Relaxed structures from a DFT study of interstitial H at the threading screw (c-type) dislocation in GaN (P63mc)

They can include metastable forms and reference structures, such as a clean host or a free molecule. Learned potentials proposed many of the starting structures, and made any amorphous part.

The defect in the dipole's cell (Ga336HN336, charge +3, net moment 2 μB), relaxed in r2SCAN:
673
Lattice="17.5781 -19.2567 2.5678 20.6375 19.2567 -2.5087 0 0 10.3674" pbc="T T T"
N 15.377 13.308 -1.388
N 16.964 10.542 -1.338
N 23.311 10.561 -1.305
N 24.894 13.323 -1.288
N 20.137 10.554 -1.243
N 18.544 13.317 -1.184
N 21.721 13.322 -1.157
N 23.294 16.088 -0.979
Ga 13.755 8.711 -0.914
Ga 26.519 8.721 -0.89
N 20.119 16.081 -0.936
Ga 15.346 11.458 -0.798
Ga 15.355 5.964 -0.657
Ga 24.914 5.988 -0.683
Ga 16.945 8.711 -0.683
Ga 23.326 8.725 -0.67
Ga 24.922 11.466 -0.732
Ga 20.135 8.719 -0.6
Ga 18.536 11.461 -0.617
Ga 21.729 11.466 -0.596
Ga 16.934 14.207 -0.566
Ga 18.544 5.97 -0.512
Ga 21.729 5.979 -0.518
Ga 20.127 14.207 -0.453
Ga 23.317 14.212 -0.502
Ga 23.313 3.244 -0.354
Ga 16.961 3.222 -0.33
Ga 20.14 3.228 -0.285
N 4.26 3.232 -0.23
Ga 18.524 16.947 -0.225
Ga 21.704 16.957 -0.211
Ga 12.213 0.499 0.014
Ga 15.388 0.476 -0.017
Ga 18.561 0.473 -0.005
Ga 21.721 0.483 0.003
Ga 24.85 0.513 -0.025
N 32.824 3.211 0.026
N 7.498 3.22 0.088
N 9.281 0.35 0.266
Ga 2.635 2.285 0.25
Ga 23.367 -2.267 0.371
Ga 5.822 2.281 0.387
Ga 34.473 2.26 0.406
N 28.224 -3.19 0.473
Ga 13.826 -2.284 0.462
N 9.051 5.95 0.519
N 31.229 5.955 0.482
Ga 26.538 -2.244 0.6
Ga 31.276 2.261 0.684
N 29.585 3.183 0.67
N 10.618 8.708 0.701
N 29.656 8.724 0.734
Ga 24.967 -5.023 0.776
N 8.95 -3.156 0.778
N 7.429 -5.932 0.919
Ga 12.243 -5.041 0.889
Ga 10.645 -2.291 0.906
Ga 9.043 2.409 0.9
N 10.729 3.22 0.85
Ga 7.392 5.042 0.892
Ga 32.88 5.028 0.856
N 28.066 5.955 0.93
N 12.221 5.952 0.982
N 13.792 8.705 1.041
Ga 10.65 -7.784 1.134
Ga 26.56 -7.786 1.08
H 30.065 0.098 1.14
N 26.487 8.725 1.065
Ga 28.131 -5.02 1.184
N 31.37 -3.159 1.152
Ga 8.984 7.792 1.158
N 15.387 11.453 1.155
N 24.9 11.492 1.223
N 5.814 -3.173 1.328
N 26.482 3.176 1.33
Ga 29.709 5.016 1.32
N 15.373 5.929 1.299
N 24.899 5.954 1.272
N 16.963 8.695 1.27
N 23.312 8.72 1.283
N 18.552 11.468 1.336
Ga 29.737 -7.787 1.446
Ga 9.062 -5.01 1.358
N 13.798 3.148 1.442
Ga 10.584 5.055 1.411
N 18.55 5.938 1.442
N 21.727 5.948 1.436
N 20.137 8.709 1.353
N 21.725 11.479 1.357
N 16.974 14.229 1.387
Ga 7.475 -7.784 1.496
N 34.517 -3.166 1.533
Ga 29.686 -2.306 1.523
Ga 12.165 7.804 1.542
Ga 28.113 7.796 1.543
N 20.137 14.237 1.5
N 23.309 14.249 1.452
N 28.13 0.356 1.649
N 16.968 3.171 1.626
N 23.323 3.183 1.602
Ga 13.755 10.546 1.648
Ga 31.324 -5.041 1.684
N 7.179 -0.393 1.711
N 20.147 3.181 1.67
Ga 26.519 10.556 1.714
N 18.548 16.993 1.728
N 21.715 16.999 1.743
Ga 5.871 -5.049 1.79
N 4.177 -0.4 1.83
Ga 28.103 2.301 1.838
Ga 26.521 5.057 1.812
Ga 15.35 7.794 1.84
Ga 24.926 7.808 1.844
Ga 15.363 13.266 1.844
Ga 7.393 -2.291 1.906
N 1.04 -0.415 1.868
N 32.93 -0.374 1.894
N 36.102 -0.419 1.935
N 29.449 -0.279 1.873
N 15.396 0.403 1.939
N 24.955 0.413 1.94
Ga 13.76 5.047 1.874
Ga 16.949 10.535 1.893
Ga 23.33 10.554 1.926
Ga 24.922 13.306 1.941
N 12.226 0.324 1.969
N 18.575 0.421 1.951
N 21.759 0.425 1.96
Ga 18.545 7.796 1.995
Ga 21.735 7.804 1.997
Ga 20.138 10.546 1.988
Ga 18.541 13.286 2.045
Ga 12.228 2.265 2.065
Ga 16.954 5.049 2.095
Ga 23.332 5.06 2.076
Ga 21.73 13.296 2.073
Ga 4.241 -2.293 2.206
N 20.197 -2.326 2.25
Ga 32.907 -2.3 2.171
N 2.632 2.345 2.206
Ga 20.144 5.054 2.156
Ga 23.315 16.045 2.249
N 15.405 -16.032 2.321
N 18.62 -16.026 2.265
N 17.003 -2.333 2.265
N 23.401 -2.325 2.33
Ga 8.778 0.361 2.309
Ga 15.388 2.298 2.315
Ga 24.924 2.314 2.27
N 5.818 2.36 2.336
Ga 20.128 16.035 2.292
N 13.82 -2.349 2.415
Ga 18.564 2.303 2.39
Ga 21.744 2.309 2.386
N 34.461 2.339 2.37
N 17.007 -13.291 2.509
N 20.22 -13.289 2.519
N 18.606 -5.071 2.474
N 21.805 -5.065 2.525
N 18.611 -10.55 2.606
N 17.007 -7.812 2.622
N 20.211 -7.809 2.611
N 15.408 -5.076 2.57
N 26.632 -2.343 2.58
Ga 2.606 0.457 2.609
Ga 5.708 0.461 2.623
N 13.797 -13.291 2.66
N 23.432 -13.296 2.703
N 15.404 -10.551 2.682
N 21.818 -10.55 2.685
N 25.004 -5.054 2.731
Ga 13.854 -0.456 2.743
Ga 17.002 -0.452 2.69
Ga 20.172 -0.446 2.692
Ga 23.35 -0.435 2.717
Ga 26.527 -0.441 2.739
Ga 34.563 0.44 2.717
Ga 37.682 0.452 2.684
N 31.269 2.426 2.662
Ga 17.024 -16.976 2.817
N 13.806 -7.812 2.786
N 23.411 -7.803 2.752
N 12.217 -5.076 2.842
N 7.437 5.033 2.846
N 32.858 5.099 2.813
N 25.017 -10.551 2.921
N 12.199 -10.542 2.908
N 10.661 -2.365 2.869
Ga 31.703 0.648 2.905
N 8.983 2.216 2.876
N 26.601 -7.794 3.035
Ga 18.61 -3.203 2.966
Ga 21.793 -3.193 3.003
Ga 4.204 3.21 2.997
Ga 15.425 -14.226 3.135
Ga 18.611 -14.22 3.069
N 10.607 -7.774 3.091
N 28.199 -5.047 3.143
Ga 15.44 -3.211 3.051
Ga 10.807 -0.507 3.08
N 9.033 7.765 3.116
Ga 21.795 -14.219 3.161
Ga 17.018 -11.469 3.238
Ga 20.203 -11.465 3.243
Ga 17.024 -5.961 3.192
Ga 20.203 -5.954 3.173
Ga 24.985 -3.173 3.176
Ga 15.429 -8.718 3.335
Ga 18.612 -8.713 3.252
Ga 21.795 -8.707 3.32
Ga 23.383 -5.944 3.304
N 9.009 -4.989 3.318
Ga 12.297 -3.234 3.335
Ga 7.375 3.165 3.305
Ga 32.915 3.247 3.252
N 29.641 5.028 3.28
Ga 13.831 -11.468 3.388
Ga 23.384 -11.464 3.408
N 29.783 -7.791 3.402
Ga 13.848 -5.973 3.369
N 10.631 4.98 3.371
Ga 24.972 -8.706 3.538
N 7.433 -7.759 3.453
N 29.913 -2.429 3.462
N 12.205 7.762 3.499
N 28.069 7.791 3.5
Ga 12.238 -8.71 3.564
Ga 26.552 -5.946 3.602
N 31.406 -5.067 3.634
N 13.79 10.537 3.603
Ga 10.65 -11.472 3.682
Ga 10.653 -5.945 3.718
N 5.844 -4.986 3.748
Ga 28.178 -3.219 3.709
Ga 8.979 5.937 3.745
Ga 31.291 5.951 3.71
N 26.487 10.56 3.67
N 27.967 2.26 3.784
N 13.798 4.997 3.831
N 26.463 5.04 3.766
N 15.377 7.772 3.795
N 24.895 7.8 3.798
N 16.964 10.542 3.845
N 15.377 13.309 3.795
Ga 9.062 -8.704 3.898
Ga 28.148 -8.705 3.87
N 7.426 -2.175 3.865
Ga 29.624 3.221 3.907
N 18.552 7.783 3.947
N 21.724 7.794 3.949
Ga 10.572 8.709 3.928
N 20.137 10.554 3.94
N 23.311 10.56 3.879
N 24.894 13.324 3.896
Ga 29.743 -5.963 4.033
Ga 9.058 -3.186 3.988
N 12.252 2.193 4.014
N 16.966 5.016 4.049
N 23.304 5.037 4.029
Ga 29.701 8.714 3.961
N 18.544 13.317 3.999
N 21.72 13.323 4.027
Ga 7.471 -5.945 4.147
N 32.984 -2.263 4.119
Ga 29.787 -0.633 4.067
Ga 10.614 3.185 4.057
N 20.138 5.027 4.109
N 4.255 -2.239 4.161
N 24.872 2.28 4.22
Ga 12.168 5.957 4.211
Ga 28.104 5.971 4.159
N 20.116 16.084 4.248
N 23.292 16.089 4.205
N 15.385 2.251 4.268
N 18.556 2.265 4.343
N 21.724 2.273 4.339
Ga 13.755 8.711 4.269
Ga 26.519 8.721 4.293
Ga 31.374 -3.289 4.396
Ga 15.346 11.459 4.385
Ga 15.355 5.964 4.527
Ga 24.918 5.985 4.501
Ga 16.945 8.711 4.5
Ga 23.327 8.724 4.514
Ga 24.922 11.466 4.452
Ga 5.88 -3.197 4.554
N 16.967 -0.488 4.644
N 20.151 -0.483 4.646
N 2.655 0.497 4.561
N 5.862 0.52 4.557
N 37.684 0.49 4.637
Ga 26.497 3.254 4.557
Ga 20.136 8.718 4.584
Ga 18.536 11.461 4.567
Ga 21.729 11.466 4.588
Ga 16.934 14.207 4.618
N 13.761 -0.497 4.699
N 23.311 -0.481 4.669
N 26.412 -0.474 4.695
N 31.353 0.406 4.733
N 34.508 0.476 4.671
Ga 13.771 3.223 4.666
Ga 18.545 5.969 4.671
Ga 21.731 5.978 4.666
Ga 20.126 14.209 4.731
Ga 23.317 14.212 4.682
N 17.019 -16.92 4.774
Ga 34.525 -3.236 4.757
Ga 23.32 3.242 4.83
N 18.592 -3.226 4.921
Ga 7.481 -0.447 4.942
Ga 28.021 0.515 4.881
Ga 16.963 3.222 4.853
Ga 20.144 3.227 4.899
N 18.613 -14.177 5.023
N 15.383 -3.228 5.006
N 21.799 -3.224 4.96
N 10.467 -0.382 5.04
N 4.26 3.232 4.954
Ga 18.518 16.952 4.96
Ga 21.701 16.959 4.973
N 15.413 -14.18 5.09
N 21.812 -14.176 5.114
N 17 -5.965 5.146
N 20.208 -5.966 5.128
N 25.014 -3.218 5.137
Ga 1.062 -0.468 5.099
Ga 4.249 -0.464 5.065
N 17.009 -11.442 5.192
N 20.213 -11.442 5.196
N 18.609 -8.704 5.205
Ga 32.942 -0.541 5.157
Ga 36.106 -0.482 5.172
Ga 12.213 0.499 5.197
Ga 15.389 0.476 5.166
Ga 18.566 0.473 5.179
Ga 21.733 0.482 5.186
Ga 24.876 0.513 5.158
N 32.826 3.218 5.209
N 13.809 -11.437 5.343
N 15.404 -8.702 5.289
N 21.816 -8.709 5.274
N 13.791 -5.962 5.324
N 23.416 -5.965 5.26
N 12.164 -3.209 5.296
N 7.498 3.22 5.272
N 23.418 -11.46 5.363
Ga 2.635 2.285 5.434
Ga 15.438 -16.053 5.549
Ga 18.611 -16.049 5.493
N 12.198 -8.703 5.52
N 25.016 -8.718 5.494
Ga 17.005 -2.284 5.494
Ga 20.19 -2.279 5.478
N 9.281 0.35 5.45
N 10.608 -11.464 5.639
N 26.619 -5.954 5.56
Ga 13.826 -2.283 5.645
Ga 23.375 -2.265 5.555
Ga 5.822 2.281 5.571
Ga 34.475 2.262 5.593
Ga 17.02 -13.299 5.739
Ga 20.199 -13.295 5.748
N 10.587 -5.94 5.676
Ga 18.608 -5.036 5.704
N 28.256 -3.164 5.662
N 9.051 5.949 5.703
N 31.233 5.96 5.668
Ga 18.611 -10.543 5.836
N 28.197 -8.723 5.827
Ga 20.204 -7.789 5.841
Ga 15.424 -5.04 5.8
Ga 21.793 -5.03 5.754
Ga 26.556 -2.246 5.787
N 29.589 3.202 5.848
Ga 13.847 -13.288 5.889
Ga 23.382 -13.307 5.93
Ga 15.429 -10.543 5.912
Ga 21.795 -10.545 5.915
N 9.019 -8.703 5.854
Ga 17.019 -7.791 5.853
Ga 31.273 2.282 5.893
N 10.618 8.706 5.884
N 29.657 8.726 5.918
Ga 13.833 -7.796 6.016
Ga 23.387 -7.785 5.981
N 29.79 -5.949 5.989
Ga 24.972 -5.019 5.96
N 8.95 -3.155 5.962
N 10.729 3.22 6.034
Ga 32.881 5.03 6.049
Ga 12.24 -10.547 6.136
Ga 24.977 -10.549 6.149
N 7.428 -5.931 6.103
Ga 12.243 -5.041 6.073
Ga 10.645 -2.291 6.089
Ga 9.043 2.408 6.083
Ga 7.392 5.041 6.076
N 28.066 5.958 6.114
N 12.221 5.951 6.166
N 13.793 8.703 6.224
N 26.486 8.726 6.249
Ga 10.65 -7.783 6.318
Ga 26.564 -7.78 6.262
N 31.375 -3.159 6.332
Ga 8.983 7.791 6.342
N 15.39 11.448 6.338
Ga 28.146 -5.003 6.364
N 24.9 11.492 6.407
Ga 9.062 -5.009 6.542
N 5.814 -3.172 6.512
N 26.494 3.169 6.513
Ga 29.711 5.024 6.508
N 15.374 5.928 6.483
N 24.902 5.952 6.455
N 16.965 8.693 6.454
N 20.138 8.708 6.537
N 23.313 8.719 6.467
N 18.553 11.468 6.52
N 21.725 11.479 6.541
Ga 29.738 -7.785 6.63
N 13.799 3.148 6.626
Ga 10.584 5.055 6.595
N 18.551 5.937 6.626
N 21.728 5.948 6.62
N 16.975 14.229 6.572
N 23.309 14.249 6.636
Ga 7.475 -7.784 6.68
N 34.517 -3.166 6.715
Ga 29.727 -2.221 6.716
Ga 12.165 7.802 6.726
Ga 28.113 7.798 6.727
N 20.138 14.237 6.684
N 16.969 3.17 6.809
N 23.327 3.182 6.787
Ga 13.756 10.544 6.831
Ga 31.323 -5.034 6.867
N 7.178 -0.392 6.895
N 28.247 0.355 6.866
N 20.149 3.18 6.854
Ga 26.519 10.557 6.898
N 18.547 16.992 6.912
N 21.714 16.999 6.927
Ga 5.87 -5.049 6.974
N 4.174 -0.399 7.014
Ga 28.118 2.288 7.02
Ga 26.525 5.052 6.993
Ga 15.351 7.793 7.024
Ga 24.927 7.806 7.027
Ga 15.367 13.26 7.025
Ga 7.393 -2.291 7.09
N 1.032 -0.413 7.053
N 32.887 -0.381 7.108
N 36.076 -0.413 7.127
N 15.396 0.403 7.123
N 18.576 0.42 7.134
N 21.763 0.424 7.143
N 24.961 0.41 7.118
Ga 13.76 5.047 7.058
Ga 16.951 10.532 7.076
Ga 23.33 10.554 7.109
Ga 24.922 13.306 7.124
N 29.544 -0.286 7.195
N 12.226 0.324 7.153
Ga 12.228 2.265 7.249
Ga 18.545 7.795 7.178
Ga 21.736 7.804 7.18
Ga 20.138 10.546 7.171
Ga 18.541 13.286 7.229
Ga 16.955 5.049 7.279
Ga 20.145 5.053 7.34
Ga 23.334 5.058 7.26
Ga 21.73 13.296 7.257
N 18.621 -16.025 7.448
Ga 4.24 -2.293 7.39
N 17.004 -2.333 7.449
N 20.198 -2.327 7.433
Ga 32.903 -2.309 7.363
N 2.63 2.345 7.39
Ga 23.315 16.046 7.432
N 15.407 -16.031 7.505
N 23.403 -2.326 7.514
Ga 8.778 0.361 7.494
Ga 15.388 2.298 7.499
Ga 24.93 2.311 7.452
N 34.453 2.339 7.55
N 5.817 2.36 7.52
Ga 20.127 16.036 7.475
N 13.82 -2.349 7.598
Ga 18.565 2.302 7.573
Ga 21.746 2.308 7.569
N 17.008 -13.29 7.693
N 20.22 -13.289 7.702
N 18.606 -5.071 7.657
N 21.805 -5.065 7.708
N 13.798 -13.29 7.845
N 18.611 -10.55 7.789
N 17.007 -7.811 7.806
N 20.21 -7.809 7.794
N 15.408 -5.075 7.753
N 26.637 -2.357 7.763
Ga 2.601 0.457 7.792
Ga 5.706 0.461 7.807
N 23.432 -13.297 7.886
N 15.405 -10.55 7.866
N 21.818 -10.551 7.869
N 23.41 -7.804 7.935
N 25.002 -5.056 7.915
Ga 13.854 -0.456 7.926
Ga 17.003 -0.452 7.873
Ga 20.174 -0.446 7.875
Ga 23.354 -0.436 7.901
Ga 26.543 -0.447 7.9
Ga 34.5 0.442 7.902
Ga 31.371 0.532 7.915
Ga 37.665 0.451 7.867
N 31.245 2.406 7.866
Ga 17.025 -16.975 8.002
N 13.806 -7.811 7.97
N 12.218 -5.076 8.026
N 7.437 5.033 8.03
N 32.852 5.074 8.003
N 25.016 -10.553 8.104
N 12.2 -10.54 8.092
Ga 18.61 -3.203 8.15
N 10.661 -2.364 8.053
N 8.982 2.216 8.059
N 26.598 -7.802 8.218
Ga 15.441 -3.21 8.234
Ga 21.793 -3.193 8.187
Ga 4.203 3.209 8.18
Ga 15.425 -14.225 8.32
Ga 18.612 -14.22 8.254
Ga 21.794 -14.22 8.345
N 10.607 -7.773 8.275
N 28.194 -5.072 8.322
Ga 10.807 -0.507 8.263
N 9.032 7.764 8.299
Ga 17.018 -11.469 8.423
Ga 20.203 -11.465 8.427
Ga 18.612 -8.713 8.435
Ga 17.024 -5.961 8.376
Ga 20.203 -5.954 8.357
Ga 24.985 -3.174 8.361
Ga 32.891 3.201 8.433
Ga 15.429 -8.718 8.519
Ga 21.794 -8.708 8.504
Ga 23.382 -5.945 8.487
N 9.009 -4.989 8.502
Ga 12.298 -3.234 8.519
Ga 7.374 3.164 8.489
N 29.634 5.022 8.469
Ga 13.832 -11.467 8.573
Ga 23.384 -11.466 8.592
N 7.433 -7.758 8.637
N 29.783 -7.797 8.586
Ga 13.848 -5.972 8.552
N 10.631 4.98 8.555
Ga 12.239 -8.709 8.748
Ga 24.97 -8.71 8.721
N 29.91 -2.492 8.661
N 12.205 7.762 8.683
N 28.068 7.79 8.684
Ga 26.546 -5.956 8.783
N 31.411 -5.08 8.818
N 13.79 10.536 8.787
Ga 10.651 -11.469 8.867
Ga 10.653 -5.945 8.902
N 5.844 -4.985 8.931
Ga 28.169 -3.25 8.878
N 26.458 5.044 8.948
Ga 8.978 5.936 8.929
Ga 31.29 5.941 8.891
N 26.487 10.56 8.853
N 7.426 -2.175 9.049
N 27.947 2.263 8.975
N 13.798 4.997 9.014
N 15.377 7.772 8.979
N 24.894 7.802 8.981
Ga 9.062 -8.703 9.082
Ga 28.147 -8.707 9.053
Ga 29.625 3.206 9.085
N 18.551 7.783 9.131
N 21.723 7.795 9.133
Ga 10.572 8.708 9.112
Ga 29.701 8.712 9.145
Ga 29.744 -5.968 9.215
Ga 9.058 -3.186 9.171
Ga 29.654 -0.707 9.228
N 12.251 2.193 9.197
Ga 10.613 3.185 9.24
N 16.966 5.016 9.232
N 23.301 5.038 9.212
Ga 7.471 -5.945 9.331
N 32.981 -2.269 9.309
N 4.255 -2.239 9.345
N 20.136 5.028 9.293
Ga 28.102 5.969 9.343
N 24.863 2.279 9.404
Ga 12.168 5.956 9.394
N 15.384 2.251 9.452
N 18.554 2.266 9.526
N 21.719 2.274 9.522
Ga 31.38 -3.304 9.584
Ga 5.88 -3.197 9.738
N 2.653 0.497 9.745
N 5.862 0.52 9.741
Ga 26.482 3.263 9.742
N 16.964 -0.489 9.828
N 20.143 -0.484 9.828
N 37.679 0.49 9.82
Ga 34.523 -3.234 9.943
N 13.76 -0.498 9.883
N 23.291 -0.483 9.853
N 26.353 -0.497 9.855
N 31.265 0.379 9.897
N 34.494 0.479 9.854
Ga 13.77 3.223 9.85
N 17.015 -16.92 9.958
Ga 27.934 0.525 10.031
N 18.589 -3.227 10.105
N 21.794 -3.226 10.143
Ga 7.48 -0.446 10.126
N 18.611 -14.178 10.207
N 15.382 -3.228 10.19
Ga 4.248 -0.464 10.248
N 10.466 -0.382 10.224
N 15.41 -14.183 10.274
N 21.811 -14.177 10.298
N 16.998 -5.967 10.33
N 20.206 -5.967 10.311
N 25.003 -3.224 10.321
Ga 1.059 -0.468 10.281
Ga 32.891 -0.505 10.277
Ga 36.094 -0.481 10.344
N 17.008 -11.444 10.376
N 20.212 -11.443 10.38
N 18.608 -8.705 10.388
N 23.412 -5.968 10.444
N 23.417 -11.461 10.546
N 13.806 -11.444 10.527
N 15.402 -8.705 10.473
N 21.814 -8.711 10.458
N 13.79 -5.964 10.508
N 12.164 -3.209 10.479
Ga 15.428 -16.058 10.731
Ga 18.607 -16.05 10.677
N 12.197 -8.706 10.704
N 25.013 -8.721 10.678
N 26.61 -5.963 10.743
Ga 17.004 -2.284 10.678
Ga 20.186 -2.28 10.661
N 10.608 -11.469 10.823
Ga 17.017 -13.301 10.922
Ga 20.198 -13.296 10.932
N 10.587 -5.941 10.86
Ga 18.607 -5.037 10.887
Ga 21.79 -5.032 10.938
Ga 18.609 -10.545 11.02
N 9.019 -8.705 11.038
N 28.195 -8.725 11.011
Ga 17.018 -7.793 11.036
Ga 20.202 -7.79 11.025
Ga 15.424 -5.041 10.984
Ga 13.839 -13.3 11.071
Ga 23.381 -13.308 11.113
Ga 15.426 -10.547 11.096
Ga 21.794 -10.546 11.098
Ga 13.832 -7.798 11.2
Ga 23.385 -7.787 11.165
N 29.786 -5.95 11.173
Ga 12.239 -10.551 11.319
Ga 24.976 -10.551 11.333
